Relaxed point defects in Rb2Zn3Sn2S8 (Cccm)

Each is one defect in a periodic cell, named by the atoms that it adds and removes. Nearby atoms may have rearranged, and its site needn't be the most stable one. Unless it was free, the lattice is the bulk crystal's, which may come from another functional.

One S vacancy (Rb8S31Sn8Zn12, charge +2), loosely relaxed in r2SCAN:
59
Lattice="0 -9.9954 0 -12.0917 0 0 0 0 -15.0525" pbc="T T T"
Rb -4.843 -8.474 -14.975
S -7.64 -8.242 -12.97
S -10.868 -6.167 -12.969
S -4.61 -1.484 -12.948
S -1.588 -8.484 -12.56
S -1.502 -4.345 -12.619
S -10.715 -1.498 -12.574
S -7.649 -4.011 -12.507
S -4.575 -6.37 -12.101
Sn -8.705 -6.304 -12.089
Zn -0.435 -0.264 -11.791
Sn -3.146 -2.851 -11.667
Zn -0.481 -6.394 -11.527
Zn -12.063 -3.165 -11.348
Zn -6.261 -7.944 -11.181
Sn -9.067 -2.544 -11.024
Zn -6.013 -4.912 -10.873
Zn -5.651 -1.287 -10.914
Sn -3.092 -7.749 -10.757
S -1.529 -1.593 -10.282
S -7.701 -0.932 -10.011
S -7.631 -6.359 -9.876
S -4.7 -3.351 -9.854
S -4.815 -9.189 -9.839
S -10.559 -3.947 -9.816
S -1.401 -6.66 -9.472
Rb -1.19 -3.637 -7.528
Rb -10.522 -6.411 -7.448
Rb -7.352 -8.665 -7.324
Rb -4.397 -1.382 -7.182
S -4.551 -8.716 -5.414
S -1.387 -6.091 -5.35
S -10.589 -3.903 -5.353
S -7.435 -1.245 -5.365
S -10.534 -8.564 -4.988
S -1.463 -1.513 -4.993
S -7.464 -6.459 -4.881
S -4.549 -3.59 -4.85
Sn -2.96 -7.448 -4.199
Sn -9.028 -2.544 -4.181
Zn -12.048 -0.036 -3.888
Zn -12.006 -6.953 -3.826
Zn -12.077 -3.111 -3.806
Zn -5.969 -8.092 -3.722
Zn -6.01 -5.027 -3.681
Zn -6.024 -1.949 -3.698
Sn -9.015 -7.551 -3.333
Sn -3.002 -2.473 -3.319
S -1.407 -8.602 -2.705
S -10.605 -1.45 -2.663
S -4.504 -6.479 -2.544
S -7.499 -3.563 -2.542
S -7.447 -8.93 -2.189
S -10.595 -6.205 -2.177
S -1.423 -3.815 -2.157
S -4.549 -1.046 -2.193
Rb -1.363 -6.5 -0.288
Rb -10.804 -3.571 -0.197
Rb -7.334 -1.452 -0.022

One S vacancy (Rb8S31Sn8Zn12, charge -2), loosely relaxed in r2SCAN:
59
Lattice="0 -9.9954 0 -12.0917 0 0 0 0 -15.0525" pbc="T T T"
Rb -1.334 -6.381 -14.856
Rb -10.753 -3.613 -14.854
Rb -3.849 -9.144 -14.74
Rb -8.252 -0.835 -14.732
S -10.655 -6.194 -12.971
S -1.433 -3.805 -12.971
S -6.041 -9.993 -12.635
S -4.475 -6.507 -12.6
S -7.622 -3.499 -12.597
S -1.421 -8.604 -12.366
S -10.669 -1.39 -12.365
Sn -9.067 -7.987 -12.179
Sn -3.023 -2.008 -12.177
Zn -6.045 -4.998 -11.5
Zn -5.845 -8.204 -11.288
Zn -6.247 -1.782 -11.294
Zn -11.859 -6.794 -11.191
Zn -0.233 -3.201 -11.19
Zn -12.09 0 -10.999
Sn -2.936 -7.375 -10.913
Sn -9.155 -2.622 -10.912
S -7.437 -6.665 -10.568
S -4.659 -3.329 -10.568
S -10.592 -8.489 -10.065
S -1.496 -1.503 -10.061
S -1.4 -5.944 -9.792
S -10.693 -4.051 -9.791
S -4.373 -8.556 -9.444
S -7.717 -1.444 -9.443
Rb -7.461 -8.53 -7.832
Rb -4.634 -1.468 -7.83
Rb -11.035 -6.537 -7.54
Rb -1.057 -3.455 -7.54
S -4.578 -8.96 -5.255
S -1.545 -6.148 -5.315
S -10.547 -3.843 -5.312
S -7.515 -1.028 -5.249
S -7.489 -6.471 -4.964
S -4.607 -3.522 -4.964
S -10.675 -8.526 -4.897
S -1.418 -1.466 -4.898
Sn -3.07 -7.526 -4.11
Sn -9.025 -2.463 -4.108
Zn -6.048 -4.997 -3.754
Zn -0.002 -9.994 -3.692
Zn -6.073 -8.113 -3.735
Zn -0.049 -6.87 -3.734
Zn -12.045 -3.121 -3.733
Zn -6.02 -1.879 -3.732
Sn -9.086 -7.433 -3.376
Sn -3.008 -2.556 -3.377
S -1.459 -8.521 -2.528
S -4.628 -6.481 -2.545
S -7.466 -3.51 -2.545
S -10.637 -1.469 -2.525
S -10.638 -6.041 -2.23
S -1.458 -3.949 -2.23
S -7.576 -8.78 -2.143
S -4.515 -1.206 -2.145

One S vacancy (Rb8S31Sn8Zn12, charge +1, atomic moments summing to 0.7 μB), relaxed in r2SCAN:
59
Lattice="0 -9.9954 0 -12.0917 0 0 0 0 -15.0525" pbc="T T T"
Rb -7.392 -1.414 -14.977
Rb -4.778 -8.475 -14.836
S -10.831 -6.244 -13.123
S -7.599 -8.281 -12.965
S -4.681 -1.481 -12.936
S -1.534 -4.253 -12.766
S -10.733 -1.472 -12.588
S -1.586 -8.392 -12.5
S -7.659 -4.031 -12.546
Sn -8.692 -6.328 -12.149
S -4.53 -6.426 -11.984
Zn -0.439 -0.198 -11.857
Zn -0.439 -6.323 -11.652
Sn -3.171 -2.832 -11.697
Zn -0.029 -3.112 -11.419
Zn -6.21 -7.978 -11.166
Sn -9.116 -2.608 -11.005
Zn -6.001 -4.939 -10.935
Zn -5.673 -1.271 -10.857
Sn -2.984 -7.728 -10.44
S -1.555 -1.556 -10.339
S -7.746 -1.016 -9.973
S -7.672 -6.363 -9.92
S -10.669 -4.061 -9.938
S -4.707 -3.364 -9.88
S -5.003 -9.301 -9.742
S -1.09 -6.321 -9.527
Rb -1.138 -3.597 -7.579
Rb -10.478 -6.412 -7.519
Rb -7.332 -8.668 -7.37
Rb -4.42 -1.402 -7.202
S -4.537 -8.75 -5.377
S -1.414 -6.077 -5.334
S -10.57 -3.915 -5.349
S -7.45 -1.233 -5.345
S -10.546 -8.561 -4.996
S -1.466 -1.525 -4.999
S -7.448 -6.472 -4.862
S -4.559 -3.604 -4.816
Sn -2.962 -7.454 -4.177
Sn -9.023 -2.555 -4.164
Zn -12.051 -0.05 -3.9
Zn -12.009 -6.945 -3.838
Zn -12.082 -3.124 -3.823
Zn -5.958 -8.119 -3.693
Zn -6.028 -1.945 -3.691
Zn -6.015 -5.041 -3.63
Sn -9.016 -7.564 -3.34
Sn -3 -2.474 -3.314
S -1.397 -8.615 -2.705
S -10.61 -1.458 -2.667
S -4.505 -6.505 -2.507
S -7.498 -3.55 -2.51
S -7.462 -8.944 -2.18
S -10.589 -6.194 -2.201
S -1.423 -3.827 -2.167
S -4.544 -1.054 -2.187
Rb -1.354 -6.533 -0.274
Rb -10.848 -3.558 -0.169

One S vacancy (Rb8S31Sn8Zn12, charge -1, atomic moments summing to 0.7 μB), loosely relaxed in r2SCAN:
59
Lattice="0 -9.9954 0 -12.0917 0 0 0 0 -15.0525" pbc="T T T"
Rb -4.075 -8.788 -15.006
Rb -1.314 -6.328 -14.857
Rb -10.744 -3.627 -14.932
Rb -7.912 -1.039 -14.788
S -10.616 -6.271 -13.057
S -1.612 -3.535 -13.084
S -4.499 -6.498 -12.576
S -1.517 -8.689 -12.481
S -7.594 -3.524 -12.524
S -10.672 -1.398 -12.454
S -5.634 -0.16 -12.537
Sn -9.042 -8.033 -12.2
Sn -3.134 -1.964 -11.92
Zn -6.063 -5.054 -11.449
Zn -0.299 -3.163 -11.265
Zn -0.007 -9.974 -11.162
Zn -5.792 -8.265 -11.227
Zn -11.802 -6.782 -11.231
Zn -6.288 -1.865 -11.159
Sn -2.908 -7.418 -10.955
Sn -9.219 -2.603 -10.938
S -7.41 -6.757 -10.544
S -4.668 -3.364 -10.426
S -10.626 -8.506 -10.145
S -1.484 -1.463 -10.058
S -1.4 -5.88 -9.947
S -10.771 -4.068 -9.895
S -7.814 -1.352 -9.484
S -4.291 -8.572 -9.407
Rb -7.274 -8.452 -7.695
Rb -10.965 -6.536 -7.569
Rb -4.841 -1.487 -7.642
Rb -1.173 -3.503 -7.523
S -1.524 -6.165 -5.356
S -10.563 -3.824 -5.354
S -4.573 -8.97 -5.219
S -7.515 -1.017 -5.22
S -10.649 -8.537 -4.891
S -7.479 -6.474 -4.916
S -4.621 -3.522 -4.911
S -1.448 -1.459 -4.885
Sn -3.045 -7.517 -4.124
Sn -9.049 -2.463 -4.119
Zn -0.023 -6.878 -3.769
Zn -12.061 -3.116 -3.761
Zn -0.003 -9.993 -3.692
Zn -6.06 -8.116 -3.694
Zn -6.067 -4.992 -3.702
Zn -6.036 -1.873 -3.686
Sn -9.08 -7.457 -3.341
Sn -3.015 -2.544 -3.335
S -1.447 -8.501 -2.534
S -4.593 -6.466 -2.545
S -7.508 -3.505 -2.528
S -10.647 -1.475 -2.535
S -10.636 -6.04 -2.242
S -1.452 -3.957 -2.237
S -7.547 -8.77 -2.087
S -4.542 -1.228 -2.081

One Rb vacancy (Rb7S32Sn8Zn12, charge -1), relaxed in r2SCAN:
59
Lattice="0 -9.9954 0 -12.0917 0 0 0 0 -15.0525" pbc="T T T"
S -7.504 -8.849 -12.913
S -10.61 -6.119 -12.88
S -1.53 -3.895 -12.857
S -4.607 -1.143 -12.889
S -1.452 -8.538 -12.512
S -4.591 -6.424 -12.485
S -7.528 -3.559 -12.495
S -10.678 -1.486 -12.5
Sn -9.063 -7.511 -11.711
Sn -3.062 -2.493 -11.682
Zn -6.037 -8.12 -11.293
Zn -12.081 -6.887 -11.287
Zn -6.068 -4.997 -11.298
Zn -0.037 -3.127 -11.291
Zn -6.105 -1.876 -11.303
Zn -0.015 0 -11.323
Sn -3.016 -7.487 -10.934
Sn -9.104 -2.519 -10.925
S -10.659 -8.524 -10.155
S -7.47 -6.502 -10.136
S -4.653 -3.488 -10.102
S -1.456 -1.478 -10.132
S -4.523 -8.898 -9.785
S -7.626 -1.046 -9.805
S -1.488 -6.122 -9.747
S -10.621 -3.928 -9.748
Rb -9.697 -6.506 -7.528
Rb -1.273 -3.637 -7.528
Rb -5.193 -1.243 -7.53
S -4.517 -8.901 -5.272
S -1.479 -6.124 -5.311
S -10.614 -3.929 -5.309
S -7.618 -1.049 -5.245
S -4.648 -3.485 -4.961
S -10.657 -8.524 -4.906
S -7.463 -6.498 -4.917
S -1.451 -1.477 -4.918
Sn -3.01 -7.487 -4.126
Sn -9.099 -2.518 -4.129
Zn -6.025 -8.119 -3.759
Zn -12.072 -6.888 -3.768
Zn -6.042 -4.997 -3.758
Zn -0.029 -3.129 -3.767
Zn -6.097 -1.875 -3.747
Zn -0.006 -0.002 -3.728
Sn -9.058 -7.511 -3.351
Sn -3.059 -2.497 -3.374
S -4.582 -6.425 -2.568
S -7.524 -3.566 -2.566
S -1.447 -8.537 -2.548
S -10.675 -1.49 -2.549
S -10.601 -6.118 -2.176
S -1.524 -3.897 -2.201
S -4.599 -1.146 -2.161
S -7.496 -8.844 -2.145
Rb -4.761 -8.524 -0.001
Rb -1.237 -6.459 -0.001
Rb -10.892 -3.564 0
Rb -7.352 -1.452 -0.004

One Zn vacancy (Rb8S32Sn8Zn11, charge -2), relaxed in r2SCAN:
59
Lattice="0 -9.9954 0 -12.0917 0 0 0 0 -15.0525" pbc="T T T"
Rb -4.569 -8.626 -14.903
Rb -1.249 -6.406 -14.874
Rb -10.84 -3.592 -14.875
Rb -7.519 -1.371 -14.903
S -7.471 -8.758 -12.884
S -4.616 -1.24 -12.885
S -10.682 -6.236 -12.816
S -1.405 -3.761 -12.816
S -1.61 -8.621 -12.537
S -4.59 -6.376 -12.507
S -7.495 -3.621 -12.509
S -10.476 -1.38 -12.537
Sn -9.071 -7.49 -11.615
Sn -3.014 -2.503 -11.614
Zn -6.041 -7.989 -11.295
Zn -12.085 -7.408 -11.285
Zn -6.043 -4.998 -11.296
Zn -0.003 -2.586 -11.286
Zn -6.046 -2.008 -11.294
Sn -3.01 -7.508 -10.977
Sn -9.076 -2.492 -10.977
S -7.486 -6.373 -10.082
S -4.599 -3.623 -10.083
S -10.455 -8.605 -10.041
S -1.632 -1.385 -10.04
S -4.614 -8.762 -9.707
S -1.408 -6.274 -9.745
S -10.681 -3.721 -9.746
S -7.474 -1.236 -9.707
Rb -7.524 -8.625 -7.697
Rb -10.824 -6.387 -7.713
Rb -1.265 -3.605 -7.714
Rb -4.573 -1.373 -7.694
S -4.555 -8.887 -5.327
S -1.493 -6.1 -5.323
S -10.597 -3.896 -5.323
S -7.537 -1.108 -5.327
S -10.653 -8.513 -4.951
S -7.485 -6.479 -4.952
S -4.607 -3.518 -4.952
S -1.439 -1.484 -4.95
Sn -3.024 -7.494 -4.158
Sn -9.068 -2.501 -4.158
Zn -6.042 -8.116 -3.764
Zn -0.004 -6.871 -3.762
Zn -6.046 -4.998 -3.766
Zn -12.086 -3.125 -3.762
Zn -6.049 -1.88 -3.765
Zn 0 0 -3.765
Sn -9.069 -7.493 -3.376
Sn -3.023 -2.504 -3.375
S -1.447 -8.524 -2.583
S -4.601 -6.47 -2.583
S -7.491 -3.526 -2.583
S -10.645 -1.472 -2.582
S -7.533 -8.883 -2.203
S -10.603 -6.1 -2.206
S -1.487 -3.895 -2.205
S -4.559 -1.114 -2.203

One Zn vacancy (Rb8S32Sn8Zn11, charge -1, atomic moments summing to 0.7 μB), relaxed in r2SCAN:
59
Lattice="0 -9.9954 0 -12.0917 0 0 0 0 -15.0525" pbc="T T T"
Rb -4.669 -8.576 -15.002
Rb -7.426 -1.42 -15
Rb -1.256 -6.47 -14.912
Rb -10.835 -3.53 -14.915
S -7.459 -8.807 -12.91
S -4.629 -1.187 -12.911
S -10.715 -6.227 -12.811
S -1.375 -3.774 -12.816
S -4.574 -6.415 -12.477
S -7.508 -3.583 -12.478
S -1.582 -8.69 -12.411
S -10.498 -1.313 -12.424
Sn -9.049 -7.497 -11.701
Sn -3.038 -2.5 -11.708
Zn -6.042 -8.048 -11.294
Zn -12.078 -7.378 -11.252
Zn -6.041 -4.998 -11.303
Zn -0.006 -2.618 -11.267
Zn -6.044 -1.948 -11.293
Sn -3.029 -7.51 -10.898
Sn -9.058 -2.487 -10.904
S -1.638 -1.322 -10.151
S -10.444 -8.668 -10.137
S -7.502 -6.405 -10.124
S -4.579 -3.588 -10.125
S -4.626 -8.803 -9.684
S -1.392 -6.255 -9.735
S -10.7 -3.738 -9.74
S -7.463 -1.196 -9.684
Rb -10.828 -6.448 -7.662
Rb -1.263 -3.544 -7.665
Rb -7.438 -8.58 -7.609
Rb -4.659 -1.417 -7.607
S -4.559 -8.878 -5.339
S -1.48 -6.096 -5.34
S -10.611 -3.899 -5.34
S -7.531 -1.118 -5.34
S -10.646 -8.512 -4.939
S -7.492 -6.472 -4.945
S -4.6 -3.524 -4.946
S -1.446 -1.485 -4.937
Sn -3.022 -7.484 -4.178
Sn -9.07 -2.51 -4.178
Zn -6.041 -8.111 -3.768
Zn -0.004 -6.868 -3.762
Zn -6.046 -4.998 -3.768
Zn -12.087 -3.128 -3.762
Zn -6.049 -1.885 -3.768
Zn 0 0 -3.765
Sn -9.07 -7.482 -3.36
Sn -3.022 -2.516 -3.36
S -1.455 -8.522 -2.596
S -4.593 -6.462 -2.595
S -7.5 -3.534 -2.596
S -10.637 -1.474 -2.595
S -7.526 -8.873 -2.196
S -10.614 -6.095 -2.19
S -1.477 -3.901 -2.189
S -4.565 -1.123 -2.196

One Sn vacancy (Rb8S32Sn7Zn12, charge -4), loosely relaxed in r2SCAN:
59
Lattice="0 -9.9954 0 -12.0917 0 0 0 0 -15.0525" pbc="T T T"
Rb -10.865 -3.515 -15.01
Rb -7.231 -1.499 -15.022
Rb -4.415 -8.766 -14.597
Rb -1.537 -6.271 -14.644
S -7.237 -9.149 -12.892
S -10.873 -5.845 -12.855
S -1.582 -3.668 -12.755
S -4.476 -1.408 -12.775
S -1.5 -8.73 -12.484
S -4.573 -6.243 -12.486
S -7.438 -3.328 -12.378
S -10.743 -1.662 -12.387
Zn -11.671 -4.038 -11.678
Zn -6.464 -0.956 -11.697
Zn -6.43 -7.692 -11.359
Zn -11.714 -7.303 -11.342
Sn -3.033 -2.529 -11.278
Sn -3.028 -7.472 -11.012
Zn -6.054 -4.758 -10.959
Zn -0.033 -0.243 -10.958
Sn -9.082 -2.471 -10.809
S -10.634 -8.842 -10.035
S -7.537 -6.173 -10.045
S -4.733 -8.657 -9.844
S -1.312 -6.325 -9.827
S -4.35 -3.806 -9.708
S -1.729 -1.224 -9.723
S -10.713 -3.688 -9.553
S -7.436 -1.256 -9.573
Rb -10.542 -6.473 -7.995
Rb -7.501 -8.494 -7.946
Rb -1.498 -3.809 -7.793
Rb -4.564 -1.19 -7.815
S -10.596 -3.928 -5.363
S -7.546 -1.088 -5.371
S -4.544 -8.885 -5.304
S -1.52 -6.107 -5.294
S -10.681 -8.495 -5.006
S -7.477 -6.493 -4.996
S -4.609 -3.511 -5.003
S -1.445 -1.498 -5.007
Sn -9.073 -2.502 -4.23
Sn -3.032 -7.499 -4.111
Zn -0.022 -9.985 -3.83
Zn -6.059 -8.125 -3.769
Zn -0.002 -6.874 -3.768
Zn -6.032 -5.016 -3.82
Zn 0.001 -3.128 -3.828
Zn -6.052 -1.876 -3.829
Sn -9.077 -7.504 -3.432
Sn -3.026 -2.504 -3.427
S -7.492 -3.542 -2.661
S -10.653 -1.459 -2.662
S -1.432 -8.536 -2.569
S -4.63 -6.473 -2.562
S -4.558 -1.104 -2.256
S -7.565 -8.895 -2.239
S -10.588 -6.114 -2.233
S -1.489 -3.889 -2.246

One Sn vacancy (Rb8S32Sn7Zn12, charge -3, atomic moments summing to 0.6 μB), loosely relaxed in r2SCAN:
59
Lattice="0 -9.9954 0 -12.0917 0 0 0 0 -15.0525" pbc="T T T"
Rb -7.219 -1.518 -15.051
Rb -10.872 -3.489 -15.044
Rb -4.485 -8.737 -14.691
Rb -1.471 -6.289 -14.739
S -7.294 -9.167 -12.862
S -10.813 -5.824 -12.823
S -4.471 -1.353 -12.762
S -1.582 -3.724 -12.74
S -1.48 -8.698 -12.497
S -4.588 -6.275 -12.495
S -7.444 -3.338 -12.364
S -10.73 -1.65 -12.369
Zn -11.667 -4.02 -11.667
Zn -6.465 -0.97 -11.688
Zn -6.368 -7.752 -11.375
Zn -11.783 -7.243 -11.372
Sn -3.033 -2.532 -11.3
Sn -3.03 -7.477 -11.017
Zn -6.039 -4.743 -11.025
Zn -0.069 -0.272 -11.032
Sn -9.077 -2.475 -10.78
S -10.736 -8.797 -10.034
S -7.47 -6.223 -10.049
S -4.727 -8.655 -9.826
S -1.31 -6.348 -9.804
S -4.354 -3.816 -9.736
S -1.73 -1.223 -9.744
S -7.465 -1.205 -9.569
S -10.689 -3.726 -9.548
Rb -10.569 -6.457 -7.86
Rb -7.416 -8.495 -7.803
Rb -1.485 -3.783 -7.756
Rb -4.569 -1.228 -7.773
S -10.604 -3.918 -5.375
S -7.537 -1.095 -5.383
S -4.551 -8.882 -5.316
S -1.512 -6.109 -5.307
S -10.677 -8.497 -4.996
S -7.486 -6.488 -4.98
S -4.606 -3.513 -5.005
S -1.451 -1.5 -5.012
Sn -9.073 -2.499 -4.24
Sn -3.033 -7.497 -4.125
Zn -0.031 -9.988 -3.835
Zn -6.058 -8.125 -3.768
Zn -0.005 -6.873 -3.767
Zn -6.027 -5.014 -3.815
Zn -0.001 -3.124 -3.829
Zn -6.051 -1.878 -3.83
Sn -9.081 -7.505 -3.412
Sn -3.027 -2.504 -3.425
S -7.499 -3.541 -2.669
S -10.651 -1.456 -2.673
S -1.439 -8.535 -2.576
S -4.625 -6.477 -2.564
S -4.561 -1.106 -2.254
S -7.559 -8.896 -2.232
S -10.597 -6.109 -2.223
S -1.485 -3.883 -2.242

One interstitial S atom (Rb8S33Sn8Zn12, charge -2), loosely relaxed in r2SCAN:
61
Lattice="0 -9.9954 0 -12.0917 0 0 0 0 -15.0525" pbc="T T T"
Rb -4.674 -3.656 -14.999
S -10.467 -6.176 -12.874
S -1.49 -3.826 -12.875
S -7.458 -9.08 -12.656
S -4.441 -1.066 -12.715
S -1.347 -8.524 -12.459
S -4.539 -6.468 -12.482
S -10.57 -1.487 -12.465
S -7.358 -3.485 -12.418
Sn -8.961 -7.551 -11.649
Sn -2.927 -2.479 -11.542
Zn -11.997 -3.12 -11.363
Zn -11.989 -9.992 -11.289
Zn -11.979 -6.883 -11.297
Zn -5.946 -4.983 -11.263
Zn -5.955 -8.116 -11.237
Zn -5.978 -1.847 -11.202
Sn -2.918 -7.436 -10.92
Sn -8.988 -2.475 -10.868
S -10.577 -8.515 -10.072
S -7.404 -6.442 -10.099
S -1.317 -1.446 -10.05
S -4.511 -3.526 -10.006
S -1.378 -6.03 -9.791
S -10.529 -3.95 -9.8
S -4.417 -8.813 -9.693
S -7.462 -1.188 -9.583
Rb -1.171 -3.558 -7.533
Rb -7.083 -8.389 -7.43
Rb -10.647 -6.426 -7.394
Rb -4.461 -1.22 -7.336
S -1.314 -6.15 -5.622
S -7.601 -1.041 -5.541
S -10.673 -3.714 -5.395
S -4.631 -8.668 -5.223
S -4.809 -3.556 -5.023
S -1.588 -1.464 -5.022
S -10.704 -8.623 -4.935
S -7.684 -6.357 -4.905
Sn -9.238 -2.2 -4.248
Sn -3.204 -6.867 -4.113
Zn -0.12 -6.944 -3.869
Zn -0.095 -3.119 -3.769
Zn -6.203 -1.645 -3.814
Zn -0.228 -9.927 -3.695
Zn -6.127 -7.977 -3.694
Zn -6.366 -4.821 -3.695
Sn -3.163 -2.559 -3.543
Sn -9.168 -7.546 -3.344
S -7.659 -3.179 -2.673
S -1.586 -8.405 -2.648
S -10.878 -1.451 -2.584
S -7.656 -9.111 -2.38
S -10.707 -6.065 -2.298
S -1.674 -3.941 -2.295
S -4.584 -1.141 -2.265
S -5.41 -6.145 -2.025
S -6.906 -5.985 -0.524
Rb -5.233 -8.72 -0.05
Rb -1.002 -6.49 -0.071
Rb -9.495 -3.845 -0.059

One interstitial S atom (Rb8S33Sn8Zn12, charge -1, atomic moments summing to 0.7 μB), loosely relaxed in r2SCAN:
61
Lattice="0 -9.9954 0 -12.0917 0 0 0 0 -15.0525" pbc="T T T"
Rb -0.941 -6.458 -15.03
Rb -9.425 -3.821 -15.049
Rb -4.365 -3.61 -14.968
S -1.491 -3.816 -12.857
S -10.462 -6.143 -12.841
S -7.452 -9.033 -12.683
S -4.424 -1.046 -12.695
S -10.558 -1.493 -12.459
S -1.335 -8.526 -12.431
S -4.515 -6.463 -12.446
S -7.327 -3.492 -12.398
Sn -8.954 -7.535 -11.632
Sn -2.912 -2.46 -11.511
Zn -11.983 -3.121 -11.357
Zn -11.965 -9.991 -11.27
Zn -11.973 -6.882 -11.272
Zn -5.947 -8.109 -11.236
Zn -5.926 -4.986 -11.219
Zn -5.963 -1.841 -11.196
Sn -2.908 -7.449 -10.886
Sn -8.977 -2.481 -10.863
S -10.562 -8.508 -10.055
S -7.4 -6.439 -10.071
S -4.497 -3.514 -9.981
S -1.295 -1.441 -10.029
S -10.526 -3.928 -9.772
S -4.425 -8.826 -9.675
S -1.368 -6.045 -9.749
S -7.453 -1.174 -9.59
Rb -1.199 -3.551 -7.555
Rb -7.094 -8.441 -7.508
Rb -10.594 -6.378 -7.435
Rb -4.56 -1.271 -7.396
S -1.399 -6.121 -5.529
S -7.653 -1.024 -5.515
S -10.742 -3.731 -5.375
S -4.647 -8.628 -5.185
S -4.83 -3.597 -5.086
S -10.792 -8.596 -4.965
S -7.743 -6.418 -4.977
S -1.654 -1.455 -5.035
Sn -9.298 -2.21 -4.256
Sn -3.143 -7.032 -4.096
Zn -0.294 -9.93 -3.766
Zn -0.091 -6.881 -3.83
Zn -6.461 -4.806 -3.836
Zn -0.154 -3.102 -3.758
Zn -6.271 -1.662 -3.799
Zn -6.205 -7.987 -3.687
Sn -3.222 -2.594 -3.58
Sn -9.212 -7.587 -3.386
S -7.718 -3.229 -2.711
S -1.596 -8.374 -2.604
S -10.94 -1.42 -2.611
S -7.702 -9.092 -2.345
S -5.358 -6.159 -2.261
S -10.672 -6.072 -2.275
S -1.736 -3.977 -2.321
S -4.625 -1.157 -2.306
S -6.539 -5.935 -0.547
Rb -5.17 -8.758 -0.032

One interstitial Rb atom (Rb9S32Sn8Zn12, charge +1), relaxed in r2SCAN:
61
Lattice="0 -9.9954 0 -12.0917 0 0 0 0 -15.0525" pbc="T T T"
S -7.592 -8.945 -12.862
S -10.57 -6.218 -12.926
S -1.478 -3.795 -12.931
S -4.587 -1.077 -12.847
S -1.446 -8.523 -12.561
S -4.629 -6.5 -12.511
S -7.519 -3.556 -12.469
S -10.638 -1.442 -12.509
Sn -3.024 -2.462 -11.714
Sn -9.061 -7.517 -11.62
Zn -0.019 -6.895 -11.365
Zn -0.03 -9.985 -11.336
Zn -6.043 -8.175 -11.328
Zn -6.043 -5.006 -11.33
Zn -0.019 -3.091 -11.317
Zn -6.062 -1.897 -11.289
Sn -3.019 -7.521 -10.947
Sn -9.081 -2.486 -10.912
S -4.592 -3.54 -10.168
S -10.684 -8.533 -10.113
S -7.451 -6.495 -10.124
S -1.444 -1.446 -10.14
S -4.536 -8.912 -9.764
S -1.505 -6.065 -9.832
S -10.615 -3.931 -9.811
S -7.551 -1.109 -9.733
Rb -7.203 -8.525 -7.534
Rb -10.979 -6.491 -7.534
Rb -1.165 -3.497 -7.529
Rb -4.868 -1.534 -7.534
S -4.519 -8.915 -5.305
S -10.605 -3.934 -5.251
S -7.54 -1.111 -5.329
S -1.495 -6.063 -5.226
S -10.678 -8.527 -4.953
S -7.447 -6.498 -4.947
S -4.579 -3.54 -4.907
S -1.439 -1.449 -4.925
Sn -9.073 -2.487 -4.152
Sn -3.011 -7.518 -4.114
Zn -6.034 -8.177 -3.751
Zn -6.032 -5.009 -3.753
Zn -6.048 -1.903 -3.775
Zn -0.016 -9.985 -3.739
Zn -0.005 -6.888 -3.694
Zn -0.009 -3.091 -3.746
Sn -9.052 -7.516 -3.443
Sn -3.017 -2.466 -3.352
S -4.627 -6.499 -2.554
S -7.506 -3.562 -2.603
S -10.635 -1.44 -2.557
S -1.436 -8.523 -2.507
S -7.577 -8.947 -2.21
S -4.579 -1.078 -2.216
S -10.555 -6.217 -2.132
S -1.467 -3.793 -2.131
Rb -10.453 -8.927 -0.004
Rb -4.989 -8.606 -0.005
Rb -2.23 -6.139 -0.006
Rb -10.763 -3.669 -0.002
Rb -7.029 -1.675 -0.007

One interstitial Zn atom (Rb8S32Sn8Zn13, charge +2), relaxed in r2SCAN:
61
Lattice="0 -9.9954 0 -12.0917 0 0 0 0 -15.0525" pbc="T T T"
S -7.682 -8.615 -13.269
S -10.428 -6.337 -13.287
S -1.423 -3.788 -12.918
S -4.563 -1.195 -12.931
S -1.427 -8.527 -12.664
S -4.565 -6.414 -12.7
S -7.501 -3.53 -12.55
S -10.598 -1.403 -12.521
Sn -9.055 -7.46 -11.666
Sn -2.997 -2.49 -11.709
Zn -6.002 -8.005 -11.616
Zn -0.017 -6.928 -11.567
Zn -5.983 -4.953 -11.468
Zn -0.023 -9.992 -11.418
Zn -12.048 -3.046 -11.337
Zn -6.038 -1.912 -11.344
Sn -3.015 -7.47 -11.073
Sn -9.044 -2.478 -10.965
S -7.396 -6.478 -10.252
S -10.7 -8.441 -10.231
S -4.591 -3.555 -10.177
S -1.414 -1.425 -10.161
S -4.588 -8.901 -10.017
S -1.453 -6.048 -9.985
S -10.536 -4.02 -9.914
S -7.545 -0.943 -9.911
Rb -6.939 -8.343 -7.532
Rb -11.13 -6.582 -7.53
Rb -1.006 -3.424 -7.53
Rb -5.022 -1.556 -7.535
S -10.523 -4.023 -5.154
S -7.537 -0.945 -5.153
S -1.452 -6.05 -5.079
S -4.59 -8.901 -5.038
S -4.574 -3.544 -4.889
S -1.397 -1.415 -4.902
S -10.693 -8.44 -4.82
S -7.386 -6.476 -4.806
Sn -9.032 -2.48 -4.1
Sn -3.008 -7.475 -3.987
Zn -12.032 -3.044 -3.732
Zn -6.025 -1.905 -3.72
Zn -0.011 -9.99 -3.627
Zn -5.96 -4.947 -3.601
Zn -0.021 -6.927 -3.49
Zn -5.998 -7.995 -3.438
Sn -9.056 -7.439 -3.392
Sn -2.98 -2.478 -3.357
S -7.486 -3.533 -2.52
S -10.582 -1.408 -2.539
S -1.429 -8.53 -2.39
S -4.555 -6.411 -2.362
S -1.409 -3.781 -2.15
S -4.551 -1.191 -2.132
S -7.693 -8.594 -1.778
S -10.442 -6.318 -1.787
Rb -3.93 -8.913 -0.001
Zn -9.046 -7.473 -0.002
Rb -1.982 -6.067 -0.009
Rb -10.864 -3.451 -0.002
Rb -7.198 -1.465 -0.011
